Relaxed point defects in MgB2O4 (P21/c)

Each is one defect in a periodic cell, named by the atoms that it adds and removes. Nearby atoms may have rearranged, and its site needn't be the most stable one. Unless it was free, the lattice is the bulk crystal's, which may come from another functional.

B in place of one O atom (B33Mg16O63, charge -2, atomic moments summing to 0.5 μB), loosely relaxed in r2SCAN:
112
Lattice="7.0238 -7.374 -0.029 -7.0238 -7.374 0.029 -6.295 0 -8.5535" pbc="T T T"
O -11.683 -7.952 -8.256
O -4.457 -7.719 -8.287
O -4.713 -3.217 -8.272
O -4.467 -10.346 -8.214
B -5.414 -12.71 -7.915
Mg -6.41 -10.599 -7.897
O -5.294 -5.482 -7.876
O -3.013 -4.918 -7.938
O -9.907 -4.814 -7.859
B -1.677 -4.451 -7.576
B -4.227 -11.7 -7.485
B -4.326 -4.454 -7.535
B -8.549 -4.371 -7.528
Mg -6.218 -1.999 -7.53
B -5.229 -14.229 -7.366
B -0.874 -6.977 -7.398
Mg -10.157 -9.135 -7.302
Mg -3.178 -9.117 -7.337
B -7.811 -6.927 -7.343
B -5.147 -6.856 -7.319
O 0.436 -7.458 -6.938
O -6.484 -7.258 -6.889
O -1.471 -10.517 -6.763
O -1.096 -5.581 -6.85
O -8.038 -5.528 -6.786
O -8.618 -10.605 -6.724
O -8.755 -7.842 -6.681
O -1.815 -7.849 -6.695
O -4.337 -14.344 -6.106
O -4.329 -6.851 -6.066
O -4.188 -4.177 -6.084
O -4.06 -11.351 -6.013
O -4.902 -1.904 -5.978
O -4.933 -9.162 -5.942
O -6.438 -11.017 -5.8
O -6.441 -3.7 -5.727
Mg -2.872 -12.899 -5.615
B -7.825 -10.561 -5.456
B -0.789 -10.54 -5.467
Mg 0.486 -5.714 -5.547
Mg -2.803 -5.525 -5.469
B -5.059 -10.502 -5.402
B -5.087 -3.254 -5.393
Mg -6.696 -5.744 -5.29
B -4.35 -0.752 -5.258
B -8.672 -8.156 -5.244
B -4.373 -8.062 -5.241
B -1.676 -8.13 -5.248
O -7.741 -9.229 -4.878
O -0.706 -9.197 -4.893
O -2.986 -1.234 -4.873
O -3.005 -8.549 -4.829
O -1.438 -11.53 -4.575
O -1.409 -4.181 -4.57
O -8.243 -6.928 -4.51
O -1.25 -6.892 -4.536
O -5.082 -7.787 -3.952
O 1.944 -7.839 -4.019
O -4.861 -3.181 -3.959
O -4.943 -10.484 -3.942
O -3.329 -13.553 -3.741
O 1.441 -5.495 -3.723
O -3.327 -6.143 -3.606
O -5.619 -5.503 -3.532
B -1.997 -14.017 -3.321
Mg -6.563 -9.059 -3.256
B -1.951 -6.639 -3.255
B 2.363 -6.58 -3.336
Mg 0.431 -9.002 -3.226
B -4.657 -6.58 -3.21
B -1.246 -11.472 -3.15
B 1.527 -4.176 -3.096
B -1.191 -4.148 -3.137
Mg -3.511 -9.195 -3.019
B -5.481 -4.137 -3.014
Mg -3.461 -1.882 -3.026
O 0.139 -11.035 -2.742
O 0.163 -3.73 -2.717
O -1.473 -12.854 -2.587
O -2.153 -10.546 -2.471
O -1.396 -5.503 -2.538
O -2.065 -3.201 -2.466
O -1.971 -7.841 -2.406
O -2.052 -0.448 -2.438
O 2.426 -6.813 -1.884
O -4.58 -6.899 -1.764
O 2.329 -4.155 -1.844
O -4.655 -4.072 -1.793
O -5.289 -9.203 -1.718
O 1.808 -9.123 -1.729
O -6.864 -7.47 -1.668
O 0.192 -7.409 -1.544
Mg -0.084 -12.872 -1.233
B -1.162 -7.908 -1.159
Mg 3.823 -5.581 -1.213
B -1.197 -0.528 -1.235
B -5.516 -7.846 -1.133
B 1.579 -7.765 -1.142
Mg -3.259 -5.545 -1.124
B -4.743 -10.329 -0.973
B -2.102 -10.28 -1.025
B 2.404 -10.239 -0.981
Mg -0.104 -5.384 -1.005
B -1.963 -2.91 -1.021
O 3.773 -9.765 -0.683
O -1.08 -9.283 -0.654
O -1.002 -1.862 -0.685
O -3.397 -9.798 -0.605
O -1.761 -11.536 -0.315
O 5.231 -6.946 -0.296
O -1.572 -4.151 -0.282
O -1.74 -6.899 -0.234

B in place of one Mg atom (B33Mg15O64, charge +1), loosely relaxed in r2SCAN:
112
Lattice="7.0238 -7.374 -0.029 -7.0238 -7.374 0.029 -6.295 0 -8.5535" pbc="T T T"
O -4.811 -10.639 -8.316
O -11.655 -7.909 -8.258
O -4.143 -7.896 -8.338
O -4.725 -3.238 -8.276
B -2.868 -8.502 -8.132
O -2.965 -4.878 -8.009
O -5.258 -12.931 -7.92
O -5.214 -5.551 -7.86
O -9.971 -4.876 -7.862
B -0.898 -6.932 -7.563
B -1.626 -4.431 -7.583
B -4.312 -11.813 -7.537
B -4.267 -4.453 -7.548
B -8.585 -4.387 -7.502
Mg -6.233 -2.003 -7.534
B -5.188 -14.267 -7.369
Mg -6.295 -9.498 -7.443
B -7.816 -6.93 -7.408
Mg -10.121 -9.192 -7.301
O -1.955 -7.953 -7.29
B -5.138 -6.803 -7.21
O -6.412 -7.435 -7.118
O 0.412 -7.382 -7.018
O -1.135 -5.628 -6.86
O -7.986 -5.578 -6.824
O -8.656 -10.62 -6.691
O -1.506 -10.61 -6.704
O -8.701 -7.875 -6.735
O -4.399 -14.292 -6.13
O -4.266 -11.556 -6.099
O -4.313 -6.926 -6.066
O -4.166 -4.176 -6.103
O -4.927 -1.89 -5.998
O -5.004 -9.251 -5.922
O -6.514 -11.089 -5.791
O -6.427 -3.699 -5.748
Mg -2.87 -12.853 -5.567
B -0.79 -10.595 -5.49
Mg -2.828 -5.506 -5.456
B -7.875 -10.585 -5.437
B -5.131 -10.616 -5.407
Mg 0.321 -5.774 -5.406
B -5.075 -3.26 -5.416
B -4.355 -8.164 -5.262
B -8.662 -8.146 -5.283
B -4.368 -0.738 -5.295
Mg -6.833 -5.615 -5.139
O -2.992 -1.203 -4.96
O -7.742 -9.228 -4.9
O -0.682 -9.23 -4.893
B -1.684 -8.28 -4.914
O -2.986 -8.653 -4.846
O -1.277 -6.962 -4.58
O -8.266 -6.911 -4.555
O -1.382 -11.568 -4.548
O -1.488 -4.161 -4.516
O -4.931 -10.58 -3.963
O 1.967 -7.852 -4.033
O -5.026 -7.85 -3.958
O -4.859 -3.196 -3.967
O -3.324 -13.525 -3.725
O 1.388 -5.549 -3.659
O -3.29 -6.18 -3.62
O -5.558 -5.535 -3.566
B -1.974 -14.011 -3.327
Mg -6.535 -9.073 -3.287
Mg 0.547 -9.142 -3.295
B 2.375 -6.594 -3.334
B -4.619 -6.624 -3.229
B -1.95 -6.63 -3.228
B -1.197 -11.508 -3.109
B 1.493 -4.205 -3.086
B -1.232 -4.118 -3.086
Mg -3.435 -1.883 -3.133
Mg -3.52 -9.273 -2.971
B -5.44 -4.197 -3.016
O 0.19 -11.1 -2.697
O 0.125 -3.696 -2.719
O -1.413 -12.872 -2.58
O -1.388 -5.495 -2.523
O -1.99 -0.465 -2.488
O -2.092 -10.574 -2.434
O -1.874 -7.855 -2.439
O -2.147 -3.166 -2.357
O 2.508 -6.882 -1.895
O 1.8 -9.189 -1.752
O -4.522 -6.919 -1.78
O 2.289 -4.178 -1.839
O -4.627 -4.119 -1.77
O -5.27 -9.214 -1.708
O -6.79 -7.419 -1.672
O 0.281 -7.377 -1.4
Mg 3.841 -5.468 -1.324
B -1.119 -0.464 -1.306
B -1.122 -7.878 -1.164
B -5.47 -7.843 -1.158
B 1.651 -7.817 -1.207
Mg -3.201 -5.557 -1.144
Mg -0.107 -12.735 -1.021
B -4.737 -10.35 -0.965
B -2.011 -10.282 -0.976
Mg -0.08 -5.36 -0.974
B 2.213 -10.324 -0.948
B -1.96 -2.855 -0.942
O -1.042 -1.783 -0.659
O -3.363 -9.856 -0.603
O -1.06 -9.221 -0.616
O 3.649 -9.657 -0.423
O 5.391 -6.752 -0.438
O -1.603 -11.515 -0.251
O -1.755 -6.862 -0.282
O -1.618 -4.1 -0.25

B in place of one Mg atom (B33Mg15O64, charge +2, atomic moments summing to 0.9 μB), loosely relaxed in r2SCAN:
112
Lattice="7.0238 -7.374 -0.029 -7.0238 -7.374 0.029 -6.295 0 -8.5535" pbc="T T T"
O -4.807 -10.637 -8.326
O -11.654 -7.897 -8.26
O -4.161 -7.883 -8.326
O -4.718 -3.243 -8.285
B -2.871 -8.492 -8.125
O -2.961 -4.878 -8.006
O -5.257 -12.919 -7.906
O -5.207 -5.562 -7.873
O -9.973 -4.884 -7.882
B -4.31 -11.811 -7.572
B -0.896 -6.93 -7.556
B -4.271 -4.461 -7.562
B -1.625 -4.434 -7.581
Mg -6.162 -1.959 -7.581
Mg -6.311 -9.514 -7.464
B -8.603 -4.428 -7.509
B -5.184 -14.257 -7.358
B -7.805 -6.947 -7.411
Mg -10.109 -9.182 -7.303
O -1.954 -7.957 -7.284
B -5.098 -6.837 -7.25
O -6.398 -7.447 -7.127
O 0.418 -7.37 -7.009
O -1.137 -5.628 -6.854
O -7.995 -5.592 -6.821
O -1.582 -10.652 -6.662
O -8.66 -10.626 -6.679
O -8.686 -7.889 -6.732
O -4.384 -14.28 -6.128
O -4.236 -11.529 -6.11
O -4.303 -6.93 -6.07
O -4.19 -4.181 -6.106
O -4.915 -1.881 -6.008
O -4.991 -9.258 -5.93
O -6.502 -11.091 -5.809
O -6.453 -3.674 -5.813
Mg -2.851 -12.898 -5.556
B -0.794 -10.6 -5.464
Mg -2.836 -5.502 -5.459
B -7.88 -10.589 -5.427
B -5.149 -10.617 -5.396
Mg 0.283 -5.792 -5.375
B -5.088 -3.243 -5.436
B -8.656 -8.154 -5.278
B -4.346 -8.15 -5.256
B -4.361 -0.732 -5.29
Mg -6.808 -5.639 -5.164
O -2.989 -1.206 -4.955
O -7.735 -9.237 -4.89
O -0.693 -9.236 -4.891
B -1.688 -8.281 -4.912
O -2.991 -8.665 -4.849
O -1.285 -6.967 -4.572
O -8.261 -6.917 -4.553
O -1.358 -11.583 -4.54
O -1.468 -4.172 -4.507
O -4.944 -10.578 -3.966
O -5.032 -7.851 -3.966
O 1.967 -7.848 -4.036
O -4.904 -3.186 -3.986
O -3.321 -13.526 -3.72
O 1.389 -5.547 -3.664
O -3.298 -6.176 -3.622
O -5.565 -5.53 -3.578
B -1.972 -14.017 -3.323
Mg -6.551 -9.062 -3.257
Mg 0.531 -9.125 -3.277
B 2.375 -6.591 -3.333
B -4.628 -6.617 -3.236
B -1.962 -6.629 -3.224
B -1.19 -11.517 -3.095
B 1.494 -4.209 -3.079
B -1.227 -4.119 -3.071
Mg -3.44 -1.887 -3.13
Mg -3.523 -9.281 -2.963
B -5.453 -4.193 -3.022
O 0.189 -11.101 -2.678
O 0.129 -3.704 -2.696
O -1.413 -12.877 -2.576
O -1.401 -5.494 -2.51
O -1.992 -0.469 -2.483
O -2.091 -10.582 -2.433
O -1.891 -7.854 -2.438
O -2.143 -3.168 -2.341
O 2.506 -6.876 -1.892
O 1.804 -9.178 -1.751
O -4.532 -6.911 -1.786
O 2.307 -4.172 -1.847
O -4.617 -4.103 -1.786
O -5.263 -9.209 -1.705
O -6.794 -7.418 -1.673
O 0.273 -7.379 -1.422
Mg 3.843 -5.468 -1.325
B -1.123 -0.458 -1.303
B -1.129 -7.879 -1.169
B -5.473 -7.836 -1.163
B 1.643 -7.807 -1.216
Mg -3.202 -5.561 -1.173
Mg -0.112 -12.733 -1.019
B -4.725 -10.35 -0.968
B -2.011 -10.281 -0.976
B 2.22 -10.312 -0.957
Mg -0.068 -5.354 -0.978
B -1.958 -2.84 -0.929
O -3.358 -9.852 -0.597
O -1.059 -9.221 -0.624
O -1.042 -1.773 -0.649
O 3.645 -9.648 -0.412
O 5.397 -6.747 -0.429
O -1.752 -6.862 -0.281
O -1.595 -11.508 -0.242
O -1.6 -4.069 -0.207
